Relaxed structures from a DFT study of a free-standing (110) film of 6 cation layers cut from monoclinic (P21/c) ZrO2; bare

They can include metastable forms, forms that only their symmetry keeps from distorting, and reference structures, such as a clean host or a free molecule. Many lattices were held, and may come from another functional. Learned potentials proposed many of the starting structures, and made any amorphous part.

A film (24 O and 12 Zr atoms), relaxed in r2SCAN+rVV10:
36
Lattice="5.2913 0 0 -0.8144 7.2829 0 0 0 23.4" pbc="T T F"
O 3.327 2.075 7.02
O 0.552 1.994 7.066
O 2.236 6.345 7.148
O -0.462 5.77 7.336
Zr 4.659 3.683 7.389
Zr 4.573 0.329 7.512
O 1.009 3.981 8.548
Zr 2.007 2.169 8.63
Zr 1.184 6.032 8.777
O 3.637 3.584 9.027
O 0.734 0.436 9.101
O 3.393 0.514 9.215
O -0.285 5.531 10.638
O 2.372 5.595 10.572
O 2.043 2.575 10.733
Zr 4.618 0.001 10.914
Zr 3.742 3.86 11.101
O 4.687 2.055 11.242
O 1.019 0.263 12.158
Zr 1.149 5.741 12.299
Zr 1.087 2.317 12.486
O 2.848 7.025 12.668
O 2.519 4.005 12.829
O -0.117 4.069 12.762
O 2.312 1.802 14.184
O 4.971 1.88 14.298
O 1.252 6.015 14.373
Zr 3.707 3.567 14.623
Zr 3.697 0.148 14.77
O 3.88 5.618 14.852
Zr 1.133 1.987 15.888
Zr 0.231 5.917 16.011
O 0.062 3.829 16.064
O 5.152 0.323 16.334
O 2.657 3.252 16.252
O 2.378 0.241 16.38
